Relaxed structures: AlOCl on GeI2

In the stack, the two sheets are strained by up to about 3% to share a cell.

The stack (Al30Cl30Ge11I22O30), relaxed in r2SCAN+rVV10:
123
Lattice="11.0069 0 0 0.4058 15.4553 0 0 0 26.0895" pbc="T T F"
I 2.371 0.469 6.997
I 9.414 1.873 6.998
I 5.448 3.278 6.998
I 1.483 4.683 6.998
I 8.525 6.087 6.997
I 4.559 7.492 6.999
I 0.595 8.897 6.995
I 7.636 10.303 6.998
I 3.67 11.707 6.996
I 10.711 13.113 6.997
I 6.745 14.518 6.998
Ge 0 0.001 8.743
Ge 7.045 1.407 8.749
Ge 3.068 2.808 8.748
Ge 10.122 4.219 8.749
Ge 6.153 5.613 8.748
Ge 2.182 7.032 8.749
Ge 9.23 8.425 8.744
Ge 5.259 9.843 8.746
Ge 1.295 11.236 8.744
Ge 8.343 12.649 8.743
Ge 4.371 14.048 8.748
I 4.661 0.932 10.504
I 0.699 2.348 10.507
I 7.744 3.745 10.514
I 3.783 5.156 10.505
I 10.825 6.556 10.511
I 6.864 7.965 10.489
I 2.893 9.369 10.501
I 9.933 10.77 10.478
I 5.963 12.185 10.494
I 1.992 13.577 10.486
I 9.034 14.996 10.498
Cl 2.191 1.714 14.099
Cl 5.861 1.719 14.101
Cl 9.523 1.715 14.093
Cl 2.261 4.804 14.099
Cl 5.937 4.808 14.096
Cl 9.606 4.807 14.095
Cl 2.346 7.894 14.098
Cl 6.009 7.896 14.11
Cl 9.684 7.902 14.095
Cl 2.429 10.993 14.096
Cl 6.099 10.982 14.103
Cl 9.765 10.991 14.117
Cl 2.516 14.084 14.112
Cl 6.181 14.081 14.094
Cl 9.854 14.074 14.104
Al 2.144 0.173 15.786
Al 5.813 0.172 15.781
Al 9.482 0.172 15.781
Al 2.225 3.262 15.781
Al 5.894 3.263 15.781
Al 9.563 3.263 15.78
Al 2.305 6.353 15.782
Al 5.974 6.352 15.784
Al 9.644 6.354 15.78
Al 2.387 9.445 15.78
Al 6.056 9.444 15.787
Al 9.724 9.443 15.786
Al 2.468 12.535 15.785
Al 6.137 12.536 15.781
Al 9.806 12.537 15.789
O 0.309 0.171 16.205
O 3.979 0.171 16.206
O 7.647 0.17 16.205
O 0.39 3.261 16.205
O 4.059 3.262 16.205
O 7.729 3.262 16.205
O 0.471 6.353 16.205
O 4.14 6.352 16.206
O 7.809 6.353 16.205
O 0.553 9.444 16.205
O 4.221 9.444 16.206
O 7.89 9.443 16.207
O 0.634 12.535 16.207
O 4.303 12.535 16.205
O 7.971 12.535 16.206
O 2.184 1.717 16.984
O 5.854 1.717 16.984
O 9.522 1.717 16.982
O 2.265 4.808 16.983
O 5.935 4.808 16.983
O 9.604 4.808 16.982
O 2.347 7.899 16.983
O 6.016 7.899 16.987
O 9.685 7.898 16.983
O 2.428 10.99 16.983
O 6.097 10.99 16.985
O 9.766 10.99 16.99
O 2.509 14.081 16.988
O 6.178 14.081 16.982
O 9.847 14.081 16.985
Al 0.35 1.716 17.407
Al 4.019 1.716 17.407
Al 7.688 1.716 17.406
Al 0.431 4.807 17.406
Al 4.1 4.807 17.407
Al 7.77 4.807 17.406
Al 0.513 7.898 17.407
Al 4.181 7.898 17.407
Al 7.85 7.898 17.407
Al 0.593 10.989 17.407
Al 4.263 10.989 17.407
Al 7.931 10.989 17.407
Al 0.675 14.08 17.407
Al 4.343 14.08 17.407
Al 8.012 14.08 17.407
Cl 0.311 0.166 19.088
Cl 3.981 0.166 19.088
Cl 7.649 0.166 19.088
Cl 0.393 3.257 19.088
Cl 4.062 3.257 19.088
Cl 7.731 3.257 19.088
Cl 0.474 6.348 19.088
Cl 4.143 6.348 19.088
Cl 7.812 6.348 19.088
Cl 0.555 9.439 19.088
Cl 4.224 9.439 19.088
Cl 7.893 9.439 19.089
Cl 0.636 12.53 19.089
Cl 4.305 12.53 19.088
Cl 7.974 12.53 19.088
